Relaxed structures from a DFT study of these cases:
- a 2-atom Ta cluster on monolayer MoS2
- a single Ta adatom on monolayer MoS2
- a 3-atom Ta cluster on monolayer MoS2
- a 4-atom Ta cluster on monolayer MoS2
- a 5-atom Ta cluster on monolayer MoS2
- a 6-atom Ta cluster on monolayer MoS2

They can include metastable forms and reference structures, such as a clean host or a free molecule. Learned potentials proposed many of the starting structures, and made any amorphous part.

A slab (Mo16S32Ta, net moment 1 μB), relaxed in r2SCAN+rVV10:
49
Lattice="12.6896 0 0 6.3448 10.9895 0 0 0 21.6" pbc="T T F"
S 12.688 9.157 1.945
S 4.749 0.921 1.971
S 7.935 0.921 1.968
S 11.104 0.916 2.044
S 3.138 3.643 2.015
S 9.553 3.645 2.012
S 6.344 3.661 1.969
S 4.756 6.411 1.969
S 7.934 6.412 1.971
S 11.101 6.401 1.973
S 14.276 6.399 1.972
S 6.347 9.198 2.012
S 9.508 9.16 1.972
S 15.869 9.158 1.968
S 1.581 0.921 2.055
S 12.691 3.655 2.057
Mo 4.768 2.745 3.533
Mo 7.922 2.744 3.53
Mo 6.345 5.495 3.526
Mo 9.515 5.504 3.535
Mo 15.864 5.504 3.534
Mo 7.938 8.236 3.534
Mo 11.107 8.244 3.515
Mo 14.271 8.244 3.513
Mo 17.441 8.236 3.53
Mo 12.689 10.984 3.513
Mo 15.824 10.967 3.547
Mo 12.682 0.045 3.583
Mo 11.137 2.718 3.584
Mo 14.242 2.726 3.59
Mo 12.688 5.536 3.555
Mo 9.552 10.967 3.554
S 4.802 0.914 5.087
S 7.889 0.914 5.084
S 3.186 3.671 5.087
S 6.346 3.671 5.088
S 9.507 3.666 5.084
S 4.766 6.408 5.088
S 7.923 6.406 5.09
S 11.082 6.449 5.089
S 14.296 6.449 5.087
S 6.343 9.148 5.084
S 9.539 9.12 5.089
S 15.84 9.123 5.085
S 12.69 9.158 5.069
S 1.795 0.802 5.341
S 10.914 0.807 5.31
S 12.694 3.904 5.347
Ta 12.697 1.837 6.154

A slab (Mo16S32Ta, net moment 1 μB), relaxed in r2SCAN+rVV10:
49
Lattice="12.6896 0 0 6.3448 10.9895 0 0 0 21.6" pbc="T T F"
S 1.581 0.849 1.898
S 3.228 3.686 1.929
S 12.709 3.674 1.907
S 11.043 6.439 1.898
S 14.324 6.447 1.929
S 9.516 9.157 1.949
S 4.781 0.926 1.966
S 7.952 0.928 1.979
S 11.113 0.953 1.968
S 6.36 3.651 1.981
S 9.555 3.653 1.968
S 4.764 6.414 1.969
S 7.917 6.404 1.96
S 6.332 9.149 1.96
S 12.71 9.172 1.966
S 15.859 9.178 1.982
Mo 1.624 2.712 3.397
Mo 12.678 5.545 3.397
Mo 0.003 0.004 3.503
Mo 6.361 0.009 3.531
Mo 9.538 0.024 3.534
Mo 4.764 2.74 3.531
Mo 7.962 2.753 3.533
Mo 11.18 2.792 3.522
Mo 3.177 5.498 3.509
Mo 6.344 5.491 3.529
Mo 9.522 5.496 3.503
Mo 7.929 8.241 3.51
Mo 11.104 8.247 3.497
Mo 17.445 8.243 3.529
Mo 14.272 8.251 3.531
Mo 9.522 10.988 3.497
S 1.57 0.943 5.034
S 11.119 6.383 5.034
S 4.758 0.903 5.074
S 7.953 0.929 5.094
S 11.153 0.966 5.074
S 3.126 3.673 5.116
S 6.363 3.66 5.084
S 9.585 3.681 5.074
S 4.755 6.409 5.079
S 7.94 6.41 5.069
S 14.262 6.365 5.116
S 6.349 9.166 5.069
S 9.519 9.159 5.061
S 12.678 9.163 5.074
S 15.868 9.175 5.084
Ta 13.375 4.059 5.522
S 12.249 3.41 7.266

A slab (Mo16S32Ta, net moment 1 μB), relaxed in PBEsol:
49
Lattice="12.5632 0 0 6.2816 10.8801 0 0 0 21.3849" pbc="T T F"
S 4.702 0.915 1.931
S 7.856 0.914 1.927
S 6.28 3.626 1.935
S 4.71 6.346 1.936
S 7.855 6.348 1.939
S 10.987 6.337 1.934
S 14.136 6.334 1.932
S 9.411 9.066 1.933
S 12.56 9.065 1.903
S 15.712 9.066 1.927
S 1.562 0.914 2.009
S 10.994 0.908 1.998
S 3.104 3.606 1.982
S 9.461 3.61 1.98
S 12.565 3.614 2.011
S 6.286 9.108 1.979
Mo 4.719 2.717 3.5
Mo 7.845 2.717 3.496
Mo 6.282 5.44 3.497
Mo 9.421 5.449 3.505
Mo 15.706 5.449 3.501
Mo 12.561 5.478 3.515
Mo 7.859 8.154 3.504
Mo 10.999 8.163 3.48
Mo 14.126 8.163 3.475
Mo 17.268 8.155 3.496
Mo 9.455 10.858 3.514
Mo 12.562 10.872 3.474
Mo 15.667 10.858 3.509
Mo 12.555 0.051 3.551
Mo 11.032 2.687 3.552
Mo 14.093 2.695 3.559
S 12.565 9.068 5.037
S 4.754 0.902 5.054
S 7.809 0.904 5.051
S 3.151 3.632 5.057
S 6.284 3.632 5.059
S 9.415 3.626 5.055
S 4.717 6.346 5.059
S 7.845 6.343 5.064
S 10.975 6.385 5.058
S 14.151 6.386 5.054
S 9.446 9.032 5.057
S 15.681 9.031 5.052
S 6.278 9.062 5.054
S 1.796 0.784 5.296
S 10.793 0.792 5.26
S 12.569 3.888 5.304
Ta 12.575 1.822 6.09

A slab (Mo16S32Ta, net moment 1 μB), relaxed in rev-vdW-DF2:
49
Lattice="12.6803 0 0 6.3402 10.9815 0 0 0 21.5842" pbc="T T F"
S 12.679 9.15 1.925
S 1.578 0.922 2.037
S 4.743 0.921 1.955
S 7.93 0.923 1.951
S 11.096 0.916 2.024
S 3.133 3.639 2.004
S 9.548 3.642 2.001
S 12.683 3.649 2.039
S 6.34 3.658 1.956
S 4.753 6.407 1.956
S 7.929 6.408 1.959
S 11.094 6.394 1.958
S 14.264 6.392 1.956
S 6.343 9.193 2.001
S 9.499 9.154 1.957
S 15.859 9.151 1.951
Mo 4.763 2.742 3.531
Mo 7.917 2.742 3.529
Mo 6.34 5.491 3.525
Mo 9.509 5.5 3.534
Mo 15.852 5.5 3.532
Mo 7.932 8.23 3.533
Mo 11.101 8.239 3.51
Mo 14.258 8.239 3.507
Mo 17.429 8.231 3.529
Mo 12.679 10.974 3.506
Mo 15.812 10.959 3.542
Mo 12.672 0.052 3.583
Mo 11.134 2.711 3.584
Mo 14.224 2.72 3.593
Mo 12.678 5.529 3.553
Mo 9.543 10.959 3.551
S 4.801 0.912 5.095
S 7.881 0.912 5.092
S 3.182 3.667 5.097
S 6.341 3.667 5.099
S 9.503 3.662 5.094
S 4.762 6.403 5.099
S 7.917 6.402 5.102
S 11.073 6.447 5.099
S 14.286 6.447 5.096
S 6.338 9.146 5.094
S 9.535 9.112 5.098
S 15.826 9.115 5.092
S 12.681 9.152 5.077
S 10.899 0.803 5.31
S 1.808 0.794 5.354
S 12.686 3.919 5.362
Ta 12.691 1.839 6.153

A slab (Mo16S32Ta2), relaxed in r2SCAN+rVV10:
50
Lattice="12.6896 0 0 6.3448 10.9895 0 0 0 21.6" pbc="T T F"
S 1.579 0.918 1.987
S 4.748 0.928 1.978
S 7.934 0.917 1.98
S 11.098 0.912 1.997
S 3.175 3.665 1.981
S 6.35 3.669 1.99
S 9.517 3.665 1.996
S 12.688 3.656 1.988
S 4.766 6.413 1.99
S 7.942 6.417 2.001
S 11.11 6.407 2.027
S 14.281 6.395 1.978
S 12.649 9.134 2.046
S 6.346 9.157 1.996
S 9.518 9.165 2.027
S 15.865 9.16 1.98
Mo 6.338 0.03 3.534
Mo 1.587 2.748 3.542
Mo 7.931 2.742 3.547
Mo 4.758 2.754 3.541
Mo 3.178 5.491 3.542
Mo 14.298 8.221 3.534
Mo 17.444 8.245 3.547
Mo 15.852 10.984 3.549
Mo 3.172 0.035 3.553
Mo 12.687 0 3.55
Mo 11.102 2.745 3.55
Mo 6.351 5.498 3.551
Mo 9.517 5.484 3.563
Mo 12.72 5.477 3.554
Mo 7.921 8.248 3.564
Mo 11.058 8.216 3.596
S 1.574 0.934 5.107
S 4.766 0.935 5.108
S 7.924 0.914 5.112
S 11.096 0.911 5.103
S 9.511 3.644 5.112
S 12.699 3.643 5.107
S 3.176 3.665 5.101
S 6.345 3.666 5.1
S 4.761 6.409 5.1
S 7.93 6.41 5.122
S 14.296 6.408 5.108
S 6.325 9.162 5.112
S 15.857 9.153 5.112
S 11.143 6.328 5.164
S 9.466 9.234 5.164
S 12.754 9.195 5.172
Ta 10.975 8.168 6.684
Ta 12.915 9.285 7.46

A slab (Mo16S32Ta2), relaxed in r2SCAN+rVV10:
50
Lattice="12.6896 0 0 6.3448 10.9895 0 0 0 21.6" pbc="T T F"
S 4.747 0.925 1.948
S 7.918 6.416 1.947
S 11.085 6.413 1.945
S 9.464 9.189 1.914
S 12.678 9.173 1.947
S 7.938 0.915 1.972
S 11.083 0.928 1.991
S 1.554 0.958 1.98
S 3.157 3.7 2.027
S 6.346 3.662 1.958
S 9.521 3.657 1.972
S 12.696 3.678 2.012
S 4.718 6.405 2.026
S 15.851 9.144 2.011
S 6.292 9.165 1.98
S 14.29 6.403 2.144
Mo 11.062 8.266 3.45
Mo 3.149 0.013 3.5
Mo 6.337 0.019 3.516
Mo 12.668 0.012 3.536
Mo 4.769 2.736 3.52
Mo 7.927 2.75 3.528
Mo 6.36 5.492 3.519
Mo 9.497 5.492 3.515
Mo 12.619 5.512 3.538
Mo 7.907 8.256 3.5
Mo 14.224 8.296 3.538
Mo 9.503 0.009 3.553
Mo 11.09 2.755 3.553
Mo 14.277 2.764 3.571
Mo 17.434 8.232 3.57
Mo 3.225 5.464 3.674
S 9.489 9.174 5.032
S 1.576 0.908 5.088
S 4.745 0.907 5.063
S 7.912 0.925 5.089
S 11.094 0.921 5.105
S 3.228 3.559 5.127
S 6.352 3.66 5.078
S 9.5 3.676 5.089
S 12.668 3.724 5.135
S 4.878 6.414 5.126
S 7.931 6.427 5.062
S 11.047 6.497 5.066
S 15.8 9.147 5.134
S 6.346 9.17 5.088
S 12.584 9.164 5.069
S 14.912 6.045 5.956
Ta 12.735 5.877 6.6
Ta 13.965 8.011 6.599

A slab (Mo16S32Ta2), relaxed in r2SCAN+rVV10:
50
Lattice="12.6896 0 0 6.3448 10.9895 0 0 0 21.6" pbc="T T F"
S 4.753 0.919 1.927
S 7.945 0.913 1.947
S 12.699 9.147 1.947
S 1.567 0.916 1.96
S 11.1 0.96 2.028
S 3.163 3.68 1.96
S 6.344 3.683 1.954
S 4.762 6.411 1.99
S 14.236 6.392 2.028
S 9.5 9.149 1.954
S 6.346 9.155 1.99
S 15.863 9.157 1.984
S 9.543 3.684 2.074
S 12.665 3.678 2.067
S 7.983 6.381 2.053
S 11.099 6.377 2.075
Mo 3.171 0.002 3.496
Mo 6.341 0.002 3.488
Mo 1.626 2.724 3.533
Mo 4.756 2.748 3.496
Mo 7.886 2.722 3.504
Mo 3.176 5.495 3.546
Mo 17.447 8.243 3.544
Mo 11.103 8.294 3.504
Mo 14.274 8.251 3.541
Mo 6.346 10.987 3.546
Mo 15.853 10.987 3.54
Mo 11.102 2.749 3.642
Mo 6.34 5.488 3.551
Mo 12.688 5.495 3.642
Mo 7.934 8.25 3.551
Mo 9.545 5.478 3.669
S 4.759 0.916 5.043
S 1.617 0.887 5.081
S 7.892 0.893 5.07
S 11.1 0.867 5.131
S 6.309 3.64 5.078
S 3.213 3.651 5.081
S 4.758 6.413 5.102
S 7.897 6.43 5.138
S 14.317 6.438 5.132
S 6.343 9.158 5.102
S 9.519 9.2 5.078
S 12.69 9.204 5.07
S 15.859 9.16 5.097
S 12.841 3.576 5.192
S 9.365 3.552 5.268
S 11.124 6.599 5.267
Ta 11.124 4.568 6.409
Ta 10.634 4.847 8.719

A slab (Mo16S32Ta2), relaxed in r2SCAN+rVV10:
50
Lattice="12.6896 0 0 6.3448 10.9895 0 0 0 21.6" pbc="T T F"
S 9.418 3.685 1.815
S 12.804 3.735 1.782
S 1.609 0.914 1.931
S 11.151 0.949 1.893
S 6.334 3.644 1.945
S 3.207 3.665 1.932
S 7.907 6.434 1.927
S 11.088 6.461 1.864
S 14.331 6.48 1.901
S 4.77 0.89 1.993
S 8.003 0.863 2.016
S 4.755 6.437 1.988
S 6.279 9.101 2.026
S 9.499 9.196 1.951
S 12.707 9.2 1.958
S 15.918 9.224 2.121
Mo 11.143 2.899 3.25
Mo 14.281 2.77 3.447
Mo 9.522 5.487 3.428
Mo 12.7 5.542 3.385
Mo 3.15 0.002 3.534
Mo 12.687 0.04 3.469
Mo 4.761 2.74 3.517
Mo 7.942 2.737 3.478
Mo 3.173 5.489 3.498
Mo 6.349 5.475 3.504
Mo 7.969 8.23 3.517
Mo 14.239 8.243 3.528
Mo 11.099 8.258 3.477
Mo 9.752 0.099 3.593
Mo 4.742 8.199 3.639
Mo 12.71 10.981 3.554
S 9.596 3.607 4.968
S 3.152 3.656 5.042
S 12.683 3.752 4.957
S 7.98 6.358 5.033
S 11.107 6.401 4.977
S 14.223 6.366 5.017
S 4.754 0.921 5.09
S 8.028 0.931 5.074
S 6.37 3.639 5.057
S 4.768 6.317 5.097
S 12.646 9.147 5.078
S 9.55 9.15 5.066
S 1.464 1.017 5.153
S 6.455 9.06 5.169
Ta 11.707 1.539 5.452
S 15.604 8.807 5.46
Ta 17.32 10.146 6.062
S 10.725 0.91 7.562

A slab (Mo16S32Ta2), relaxed in PBEsol:
50
Lattice="12.5632 0 0 6.2816 10.8801 0 0 0 21.3849" pbc="T T F"
S 1.561 0.906 1.949
S 4.699 0.92 1.937
S 7.857 0.909 1.94
S 3.142 3.627 1.943
S 12.558 3.619 1.949
S 14.139 6.33 1.937
S 15.709 9.07 1.94
S 10.985 0.902 1.96
S 6.289 3.635 1.953
S 9.423 3.627 1.957
S 4.722 6.349 1.953
S 7.863 6.353 1.961
S 11.002 6.352 1.993
S 12.518 9.04 2.007
S 6.282 9.067 1.957
S 9.432 9.072 1.993
Mo 3.14 0.034 3.52
Mo 6.273 0.03 3.496
Mo 1.57 2.72 3.505
Mo 4.71 2.726 3.504
Mo 7.852 2.715 3.512
Mo 10.989 2.717 3.516
Mo 3.146 5.436 3.504
Mo 6.29 5.445 3.518
Mo 9.425 5.429 3.525
Mo 12.592 5.423 3.52
Mo 14.155 8.138 3.496
Mo 7.844 8.168 3.525
Mo 17.27 8.163 3.512
Mo 15.691 10.872 3.514
Mo 18.841 10.878 3.516
Mo 10.951 8.136 3.573
S 1.557 0.926 5.075
S 4.718 0.923 5.078
S 7.843 0.904 5.081
S 10.983 0.901 5.07
S 3.145 3.629 5.066
S 6.28 3.629 5.067
S 9.415 3.609 5.079
S 12.573 3.606 5.075
S 11.035 6.248 5.137
S 4.712 6.345 5.067
S 14.151 6.345 5.078
S 7.858 6.35 5.089
S 6.263 9.069 5.079
S 12.639 9.11 5.113
S 15.697 9.06 5.081
S 9.358 9.152 5.137
Ta 10.897 8.105 6.614
Ta 12.798 9.201 7.396

A slab (Mo16S32Ta2), relaxed in rev-vdW-DF2:
50
Lattice="12.6803 0 0 6.3402 10.9815 0 0 0 21.5842" pbc="T T F"
S 1.578 0.916 1.972
S 4.746 0.926 1.963
S 7.928 0.915 1.966
S 11.088 0.911 1.983
S 3.171 3.661 1.966
S 6.347 3.668 1.975
S 9.511 3.66 1.978
S 12.677 3.654 1.972
S 4.765 6.408 1.975
S 7.936 6.412 1.982
S 11.105 6.409 2.016
S 14.27 6.393 1.963
S 12.639 9.127 2.036
S 6.34 9.152 1.978
S 9.518 9.158 2.016
S 15.852 9.153 1.966
Mo 6.333 0.03 3.537
Mo 1.585 2.745 3.538
Mo 7.926 2.741 3.543
Mo 11.092 2.743 3.547
Mo 4.755 2.752 3.536
Mo 3.176 5.487 3.536
Mo 6.348 5.495 3.548
Mo 14.288 8.215 3.537
Mo 17.432 8.239 3.543
Mo 15.838 10.974 3.547
Mo 19.017 10.98 3.547
Mo 3.169 0.035 3.553
Mo 9.513 5.477 3.556
Mo 12.71 5.472 3.553
Mo 7.915 8.245 3.556
Mo 11.052 8.211 3.602
S 1.571 0.934 5.118
S 4.76 0.936 5.12
S 7.921 0.918 5.123
S 11.087 0.91 5.112
S 9.503 3.642 5.12
S 12.69 3.639 5.118
S 3.174 3.663 5.108
S 6.34 3.663 5.108
S 4.757 6.404 5.108
S 7.929 6.408 5.128
S 14.286 6.4 5.12
S 15.851 9.146 5.123
S 6.321 9.154 5.12
S 11.135 6.307 5.178
S 9.445 9.235 5.178
S 12.746 9.189 5.168
Ta 10.971 8.164 6.686
Ta 12.872 9.261 7.486

A slab (Mo16S32Ta2, net moment 2 μB), relaxed in PBEsol:
50
Lattice="12.5632 0 0 6.2816 10.8801 0 0 0 21.3849" pbc="T T F"
S 1.55 0.907 1.917
S 4.709 0.908 1.886
S 7.87 0.904 1.914
S 3.131 3.644 1.917
S 6.287 3.646 1.916
S 9.409 9.052 1.916
S 12.574 9.052 1.914
S 10.992 0.958 1.997
S 9.454 3.648 2.033
S 12.53 3.646 2.033
S 4.714 6.346 1.954
S 7.904 6.316 2.006
S 10.99 6.309 2.033
S 14.089 6.322 1.997
S 6.283 9.065 1.954
S 15.705 9.066 1.951
Mo 3.142 0.002 3.456
Mo 6.279 0.001 3.454
Mo 1.61 2.697 3.488
Mo 4.71 2.719 3.456
Mo 7.81 2.696 3.481
Mo 3.144 5.437 3.513
Mo 6.28 5.434 3.515
Mo 4.711 8.16 3.512
Mo 7.856 8.165 3.514
Mo 10.993 8.208 3.48
Mo 14.132 8.167 3.511
Mo 6.285 10.879 3.513
Mo 15.698 10.878 3.511
Mo 10.989 2.724 3.617
Mo 9.437 5.432 3.628
Mo 12.558 5.441 3.616
S 1.608 0.88 5.046
S 4.711 0.907 5.009
S 7.812 0.882 5.043
S 3.183 3.608 5.046
S 6.241 3.603 5.046
S 9.423 9.114 5.046
S 12.565 9.114 5.043
S 10.991 0.858 5.108
S 4.712 6.347 5.072
S 7.814 6.369 5.111
S 14.175 6.373 5.107
S 6.282 9.066 5.072
S 15.702 9.068 5.071
S 9.253 3.521 5.183
S 12.724 3.534 5.169
S 11 6.546 5.184
Ta 10.992 4.534 6.371
Ta 10.9 4.588 8.686

A slab (Mo16S32Ta2, net moment 2 μB), relaxed in rev-vdW-DF2:
50
Lattice="12.6803 0 0 6.3402 10.9815 0 0 0 21.5842" pbc="T T F"
S 1.567 0.913 1.941
S 4.754 0.916 1.914
S 7.941 0.914 1.939
S 3.163 3.677 1.941
S 6.346 3.676 1.941
S 9.5 9.138 1.941
S 12.69 9.138 1.939
S 11.095 0.965 2.02
S 4.756 6.406 1.976
S 7.971 6.379 2.024
S 14.222 6.382 2.02
S 6.34 9.15 1.976
S 15.851 9.151 1.975
S 9.54 3.678 2.054
S 12.651 3.678 2.053
S 11.095 6.372 2.055
Mo 3.171 0.001 3.492
Mo 6.338 0.001 3.49
Mo 1.626 2.722 3.519
Mo 4.755 2.744 3.492
Mo 7.884 2.721 3.515
Mo 3.174 5.487 3.545
Mo 6.337 5.485 3.546
Mo 4.755 8.236 3.544
Mo 7.928 8.242 3.546
Mo 14.263 8.242 3.544
Mo 11.095 8.284 3.515
Mo 6.345 10.98 3.545
Mo 15.844 10.98 3.544
Mo 11.094 2.751 3.646
Mo 12.675 5.489 3.646
Mo 9.521 5.484 3.651
S 1.621 0.891 5.089
S 4.755 0.915 5.054
S 7.887 0.89 5.088
S 11.095 0.869 5.149
S 3.209 3.641 5.089
S 6.3 3.64 5.089
S 4.755 6.406 5.114
S 7.888 6.428 5.15
S 14.306 6.43 5.149
S 6.34 9.151 5.114
S 9.508 9.196 5.089
S 12.683 9.197 5.088
S 15.85 9.152 5.112
S 9.349 3.562 5.229
S 12.84 3.569 5.216
S 11.1 6.594 5.229
Ta 11.096 4.575 6.442
Ta 11.023 4.617 8.77

A slab (Mo16S32Ta3, net moment 1 μB), relaxed in r2SCAN+rVV10:
51
Lattice="12.6896 0 0 6.3448 10.9895 0 0 0 21.6" pbc="T T F"
S 1.586 0.914 2
S 4.737 0.903 2.029
S 7.927 0.921 2.01
S 11.118 0.908 2.022
S 3.197 3.663 1.969
S 6.347 3.657 2.01
S 9.514 3.661 2.01
S 12.668 3.663 1.968
S 4.773 6.39 1.968
S 7.931 6.427 2.022
S 11.092 6.391 1.968
S 14.278 6.412 1.961
S 6.346 9.159 1.993
S 9.516 9.159 2
S 12.701 9.179 1.969
S 15.851 9.181 1.968
Mo 14.276 2.802 3.518
Mo 3.173 5.495 3.524
Mo 12.692 5.496 3.524
Mo 11.151 8.215 3.518
Mo 14.277 8.242 3.524
Mo 17.407 8.218 3.517
Mo 7.927 8.284 3.526
Mo 6.379 10.965 3.526
Mo 9.473 10.964 3.538
Mo 7.929 2.746 3.572
Mo 4.747 2.758 3.562
Mo 11.114 2.76 3.559
Mo 6.331 5.491 3.559
Mo 9.534 5.497 3.559
Mo 12.693 10.974 3.562
Mo 15.852 10.98 3.559
S 7.929 0.911 5.122
S 3.165 3.691 5.095
S 6.34 3.664 5.122
S 9.524 3.667 5.121
S 12.698 3.691 5.091
S 4.736 6.404 5.09
S 11.132 6.404 5.091
S 14.279 6.412 5.074
S 12.71 9.137 5.095
S 15.845 9.142 5.09
S 4.743 0.907 5.166
S 11.114 0.91 5.165
S 1.58 1.089 5.224
S 7.931 6.423 5.164
S 6.209 9.08 5.208
S 9.664 9.066 5.224
Ta 7.926 8.503 6.651
Ta 9.272 10.848 6.654
Ta 6.568 10.855 6.651

A slab (Mo16S32Ta3, net moment 1 μB), relaxed in r2SCAN+rVV10:
51
Lattice="12.6896 0 0 6.3448 10.9895 0 0 0 21.6" pbc="T T F"
S 1.576 0.937 1.968
S 4.757 0.916 1.998
S 7.933 0.916 1.999
S 11.113 0.938 1.968
S 3.187 3.655 2.023
S 6.345 3.657 1.996
S 9.503 3.655 2.023
S 12.69 3.67 2.012
S 4.734 6.407 1.967
S 7.955 6.407 1.966
S 11.11 6.41 2.01
S 14.269 6.41 2.01
S 9.531 9.138 1.967
S 15.849 9.138 1.967
S 6.345 9.157 1.955
S 12.69 9.182 2.026
Mo 6.344 0.051 3.534
Mo 4.794 2.726 3.529
Mo 7.896 2.727 3.529
Mo 6.345 5.544 3.516
Mo 4.76 8.241 3.519
Mo 7.93 8.241 3.519
Mo 6.345 10.988 3.52
Mo 9.47 10.961 3.518
Mo 15.909 10.961 3.519
Mo 1.581 2.735 3.562
Mo 11.109 2.735 3.563
Mo 3.179 5.508 3.561
Mo 9.511 5.508 3.56
Mo 12.69 5.497 3.575
Mo 11.089 8.245 3.561
Mo 14.291 8.246 3.562
S 1.563 0.894 5.093
S 11.126 0.894 5.093
S 12.69 3.658 5.123
S 4.767 6.438 5.091
S 7.923 6.438 5.091
S 11.098 6.416 5.124
S 14.281 6.416 5.124
S 9.487 9.148 5.093
S 15.893 9.148 5.094
S 6.345 9.156 5.071
S 4.608 0.833 5.222
S 8.082 0.833 5.222
S 3.186 3.658 5.17
S 9.504 3.658 5.17
S 6.345 3.823 5.213
S 12.689 9.177 5.165
Ta 6.345 0.274 6.652
Ta 4.99 2.62 6.652
Ta 7.701 2.62 6.652

A slab (Mo16S32Ta3, net moment 1 μB), relaxed in r2SCAN+rVV10:
51
Lattice="12.6896 0 0 6.3448 10.9895 0 0 0 21.6" pbc="T T F"
S 1.593 0.911 1.986
S 4.76 0.933 2.025
S 7.924 0.901 1.976
S 11.112 0.91 1.966
S 3.167 3.667 2.002
S 9.525 3.678 1.974
S 12.692 3.669 1.965
S 4.753 6.414 2.003
S 7.915 6.401 2.022
S 11.079 6.419 1.987
S 14.266 6.417 1.965
S 6.352 9.154 1.986
S 9.498 9.167 2.002
S 12.671 9.174 1.987
S 15.86 9.152 1.966
S 6.336 3.663 2.073
Mo 0 0 3.54
Mo 11.113 2.747 3.52
Mo 14.256 2.741 3.534
Mo 12.678 5.5 3.525
Mo 15.858 5.499 3.532
Mo 11.09 8.249 3.547
Mo 14.265 8.249 3.525
Mo 17.447 8.262 3.536
Mo 15.867 10.982 3.522
Mo 3.158 0.006 3.562
Mo 6.359 0.006 3.557
Mo 7.99 2.713 3.554
Mo 4.719 2.756 3.568
Mo 6.322 5.518 3.564
Mo 9.515 5.48 3.556
Mo 7.916 8.249 3.562
S 1.569 0.923 5.107
S 4.757 0.916 5.145
S 7.968 0.876 5.104
S 11.104 0.917 5.08
S 9.572 3.649 5.104
S 12.677 3.67 5.082
S 7.925 6.41 5.148
S 11.104 6.412 5.095
S 14.251 6.426 5.069
S 6.33 9.171 5.108
S 9.51 9.16 5.112
S 12.688 9.153 5.096
S 15.851 9.164 5.083
S 3.098 3.717 5.171
S 4.684 6.446 5.172
S 6.643 3.511 5.39
Ta 4.799 3.008 6.67
Ta 6.128 5.324 6.703
Ta 4.923 4.465 8.791

A slab (Mo16S32Ta3, net moment 1 μB), relaxed in r2SCAN+rVV10:
51
Lattice="12.6896 0 0 6.3448 10.9895 0 0 0 21.6" pbc="T T F"
S 4.799 0.86 1.734
S 9.585 9.151 1.735
S 1.516 0.959 1.809
S 3.119 3.763 1.833
S 6.231 9.155 1.832
S 7.955 0.916 1.926
S 11.069 0.914 1.915
S 6.401 3.67 1.917
S 9.521 3.654 1.929
S 12.671 3.696 1.923
S 4.762 6.409 1.948
S 7.96 6.363 1.912
S 11.122 6.391 1.923
S 12.732 9.135 1.889
S 14.271 6.404 1.969
S 15.863 9.164 1.964
Mo 4.696 2.686 3.246
Mo 7.953 8.326 3.248
Mo 3.141 0.017 3.275
Mo 1.6 2.766 3.423
Mo 11.11 8.257 3.413
Mo 6.335 10.971 3.42
Mo 12.68 10.979 3.414
Mo 9.519 0.024 3.501
Mo 7.947 2.726 3.492
Mo 11.123 2.727 3.465
Mo 3.204 5.501 3.502
Mo 6.426 5.458 3.517
Mo 9.552 5.491 3.481
Mo 12.67 5.487 3.512
Mo 4.766 8.213 3.498
Mo 14.272 8.245 3.501
S 4.653 0.839 4.907
S 1.596 0.909 4.916
S 9.528 9.282 4.908
S 11.143 0.898 5.034
S 3.294 3.624 4.975
S 12.72 3.631 5.03
S 6.432 9.081 4.97
S 12.664 9.175 4.997
S 9.498 3.679 5.138
S 4.843 6.364 5.075
S 14.284 6.404 5.054
S 11.016 6.515 5.145
S 15.871 9.162 5.05
S 7.785 0.953 5.155
Ta 8.634 7.145 5.539
Ta 6.036 2.69 5.556
Ta 7.492 4.824 5.835
S 6.296 3.574 7.638
S 7.875 6.529 7.6

A slab (Mo16S32Ta3, net moment 3 μB), relaxed in PBEsol:
51
Lattice="12.5632 0 0 6.2816 10.8801 0 0 0 21.3849" pbc="T T F"
S 1.557 0.933 1.929
S 11.006 0.933 1.929
S 4.682 6.344 1.929
S 7.881 6.344 1.929
S 9.439 9.042 1.928
S 15.688 9.042 1.928
S 6.282 9.066 1.92
S 4.717 0.911 1.957
S 7.846 0.911 1.957
S 3.153 3.619 1.986
S 6.282 3.62 1.956
S 9.411 3.619 1.986
S 12.563 3.635 1.976
S 11 6.343 1.975
S 14.126 6.343 1.975
S 12.563 9.082 1.986
Mo 0 0 3.486
Mo 6.281 0.034 3.501
Mo 1.564 2.71 3.529
Mo 4.74 2.705 3.501
Mo 7.823 2.705 3.501
Mo 10.999 2.71 3.529
Mo 12.563 5.441 3.545
Mo 6.282 5.488 3.478
Mo 9.419 5.45 3.529
Mo 15.708 5.45 3.529
Mo 4.711 8.159 3.486
Mo 7.852 8.159 3.486
Mo 10.981 8.159 3.529
Mo 14.145 8.159 3.529
Mo 9.379 10.855 3.477
Mo 15.747 10.855 3.477
S 6.282 9.066 5.042
S 4.571 0.825 5.15
S 7.992 0.825 5.15
S 1.553 0.885 5.061
S 11.01 0.885 5.061
S 12.563 3.62 5.098
S 4.721 6.372 5.061
S 7.842 6.372 5.061
S 10.987 6.351 5.098
S 14.139 6.351 5.098
S 9.395 9.062 5.061
S 12.563 9.069 5.149
S 15.732 9.062 5.061
S 3.143 3.626 5.15
S 9.42 3.626 5.15
S 6.282 3.789 5.151
Ta 6.282 0.258 6.596
Ta 4.934 2.591 6.595
Ta 7.629 2.591 6.595
